Relaxed surfaces of NiGe (Pnma)

Miller indices refer to the conventional cell with roughly a = 5.3 Å, b = 3.4 Å, c = 5.8 Å. A slab's termination, or an adsorbate's site, needn't be the most stable one. Unless it was free, the lattice is the bulk crystal's, which may come from another functional.

A (011) slab with H2O added as an adsorbate (Ge24H2Ni24O), relaxed in r2SCAN with the first 24 atoms held:
51
Lattice="5.3174 6.7508 0 -5.3174 6.7508 0 0 0 21.8919" pbc="T T F"
Ge -0.952 4.058 5.825
Ge -1.707 7.433 5.825
Ge 3.611 7.433 5.825
Ge -0.952 10.809 5.825
Ni -0.035 2.047 6.726
Ni -2.623 5.423 6.726
Ni 2.694 5.423 6.726
Ni -0.035 8.798 6.726
Ni -0.075 6.074 6.912
Ni -2.583 9.45 6.912
Ni 2.734 9.45 6.912
Ni -0.075 12.825 6.912
Ge 1.009 4.076 7.631
Ge -3.668 7.451 7.631
Ge 1.649 7.451 7.631
Ge 1.009 10.827 7.631
Ge -1.056 2.503 8.752
Ge -1.602 5.879 8.752
Ge 3.715 5.879 8.752
Ge -1.056 9.254 8.752
Ni 0.033 0.549 9.551
Ni -2.692 3.925 9.551
Ni 2.626 3.925 9.551
Ni 0.033 7.3 9.551
Ni -0.029 4.443 9.832
Ni -2.623 7.816 9.831
Ni -0.02 11.197 9.812
Ni 2.681 7.832 9.853
Ge 1.051 2.487 10.623
Ge -3.707 5.866 10.626
Ge 1.612 5.866 10.627
Ge 1.044 9.258 10.709
Ge -1.634 4.279 11.728
Ge -1.606 10.993 11.739
Ge -0.977 7.655 11.761
Ge 4.33 7.661 11.756
Ni -2.742 9.007 12.412
Ni 0.095 5.642 12.454
Ni 2.607 9.028 12.517
Ni 0.102 12.405 12.456
Ni -2.675 6.327 12.645
Ni 2.696 6.262 12.628
Ni 0.031 2.931 12.655
Ni 0.057 9.655 12.809
Ge 1.709 4.277 13.551
Ge 1.049 7.567 13.554
Ge -4.35 7.681 13.567
Ge 1.797 11.075 13.555
H -1.374 10.528 14.849
O -0.737 9.793 14.872
H -1.288 9.006 14.991

A (011) slab with H2O added as an adsorbate (Ge24H2Ni24O), relaxed in r2SCAN with the first 24 atoms held:
51
Lattice="5.3174 6.7508 0 -5.3174 6.7508 0 0 0 21.8919" pbc="T T F"
Ge -0.952 4.058 5.825
Ge -1.707 7.433 5.825
Ge 3.611 7.433 5.825
Ge -0.952 10.809 5.825
Ni -0.035 2.047 6.726
Ni -2.623 5.423 6.726
Ni 2.694 5.423 6.726
Ni -0.035 8.798 6.726
Ni -0.075 6.074 6.912
Ni -2.583 9.45 6.912
Ni 2.734 9.45 6.912
Ni -0.075 12.825 6.912
Ge 1.009 4.076 7.631
Ge -3.668 7.451 7.631
Ge 1.649 7.451 7.631
Ge 1.009 10.827 7.631
Ge -1.056 2.503 8.752
Ge -1.602 5.879 8.752
Ge 3.715 5.879 8.752
Ge -1.056 9.254 8.752
Ni 0.033 0.549 9.551
Ni -2.692 3.925 9.551
Ni 2.626 3.925 9.551
Ni 0.033 7.3 9.551
Ni -0.038 4.44 9.846
Ni -2.638 7.821 9.825
Ni -0.034 11.194 9.842
Ni 2.694 7.818 9.858
Ge -3.722 5.868 10.65
Ge 1.611 5.855 10.625
Ge 1.06 9.248 10.624
Ge 1.06 2.493 10.653
Ge -1.048 7.664 11.738
Ge -1.667 4.292 11.759
Ge 4.307 7.666 11.76
Ge -1.662 11.027 11.759
Ni 0.07 5.66 12.458
Ni -2.74 9.038 12.51
Ni 2.591 9.063 12.5
Ni 0.057 12.413 12.479
Ni 0.022 2.944 12.67
Ni -2.704 6.321 12.685
Ni 2.637 6.286 12.668
Ni 0.039 9.7 12.659
Ge 0.962 7.665 13.423
Ge 1.698 4.292 13.588
Ge -4.384 7.68 13.597
Ge 1.695 11.081 13.592
H -0.738 6.597 15.294
H -1.005 8.097 15.256
O -0.309 7.451 15.451

A (011) slab with NH3 added as an adsorbate (Ge24H3NNi24), relaxed in r2SCAN with the first 24 atoms held:
52
Lattice="5.3174 6.7508 0 -5.3174 6.7508 0 0 0 21.8919" pbc="T T F"
Ge -0.952 4.058 5.825
Ge -1.707 7.433 5.825
Ge 3.611 7.433 5.825
Ge -0.952 10.809 5.825
Ni -0.035 2.047 6.726
Ni -2.623 5.423 6.726
Ni 2.694 5.423 6.726
Ni -0.035 8.798 6.726
Ni -0.075 6.074 6.912
Ni -2.583 9.45 6.912
Ni 2.734 9.45 6.912
Ni -0.075 12.825 6.912
Ge 1.009 4.076 7.631
Ge -3.668 7.451 7.631
Ge 1.649 7.451 7.631
Ge 1.009 10.827 7.631
Ge -1.056 2.503 8.752
Ge -1.602 5.879 8.752
Ge 3.715 5.879 8.752
Ge -1.056 9.254 8.752
Ni 0.033 0.549 9.551
Ni -2.692 3.925 9.551
Ni 2.626 3.925 9.551
Ni 0.033 7.3 9.551
Ni -0.02 4.446 9.806
Ni 2.695 7.816 9.827
Ni -0.028 11.195 9.831
Ni -2.641 7.838 9.853
Ge -3.701 5.867 10.621
Ge 1.612 5.866 10.618
Ge 1.049 9.239 10.614
Ge 1.04 2.514 10.737
Ge -1.585 4.233 11.742
Ge -1.631 11.034 11.719
Ge -0.982 7.662 11.751
Ge 4.349 7.661 11.761
Ni 0.113 5.66 12.448
Ni 2.572 9.007 12.389
Ni 0.098 12.396 12.444
Ni -2.698 9.029 12.517
Ni -2.604 6.254 12.617
Ni 2.647 6.334 12.632
Ni 0.028 9.68 12.648
Ni 0.059 2.9 12.886
Ge 1.708 11.025 13.528
Ge 1.833 4.332 13.56
Ge -4.242 7.549 13.553
Ge 0.971 7.68 13.565
N -0.727 3.026 14.811
H -1.233 3.903 14.914
H -1.397 2.277 14.964
H -0.023 2.973 15.542

A (011) slab with NH3 added as an adsorbate (Ge24H3NNi24), relaxed in r2SCAN with the first 24 atoms held:
52
Lattice="5.3174 6.7508 0 -5.3174 6.7508 0 0 0 21.8919" pbc="T T F"
Ge -0.952 4.058 5.825
Ge -1.707 7.433 5.825
Ge 3.611 7.433 5.825
Ge -0.952 10.809 5.825
Ni -0.035 2.047 6.726
Ni -2.623 5.423 6.726
Ni 2.694 5.423 6.726
Ni -0.035 8.798 6.726
Ni -0.075 6.074 6.912
Ni -2.583 9.45 6.912
Ni 2.734 9.45 6.912
Ni -0.075 12.825 6.912
Ge 1.009 4.076 7.631
Ge -3.668 7.451 7.631
Ge 1.649 7.451 7.631
Ge 1.009 10.827 7.631
Ge -1.056 2.503 8.752
Ge -1.602 5.879 8.752
Ge 3.715 5.879 8.752
Ge -1.056 9.254 8.752
Ni 0.033 0.549 9.551
Ni -2.692 3.925 9.551
Ni 2.626 3.925 9.551
Ni 0.033 7.3 9.551
Ni -0.042 4.438 9.849
Ni -2.642 7.821 9.819
Ni -0.036 11.193 9.844
Ni 2.698 7.816 9.853
Ge 1.614 5.852 10.619
Ge 1.066 9.251 10.611
Ge 1.061 2.493 10.658
Ge -3.725 5.87 10.654
Ge -1.06 7.661 11.742
Ge -1.68 4.289 11.765
Ge 4.3 7.669 11.762
Ge -1.676 11.026 11.761
Ni 0.067 5.653 12.438
Ni -2.747 9.036 12.517
Ni 2.585 9.07 12.522
Ni 0.048 12.413 12.478
Ni 0.038 9.707 12.633
Ni 0.017 2.943 12.673
Ni -2.713 6.318 12.694
Ni 2.642 6.274 12.671
Ge 0.961 7.653 13.395
Ge 1.687 4.296 13.605
Ge -4.391 7.678 13.612
Ge 1.68 11.079 13.606
H -0.931 7.578 15.164
N 0.074 7.561 15.334
H 0.316 6.693 15.801
H 0.328 8.355 15.914
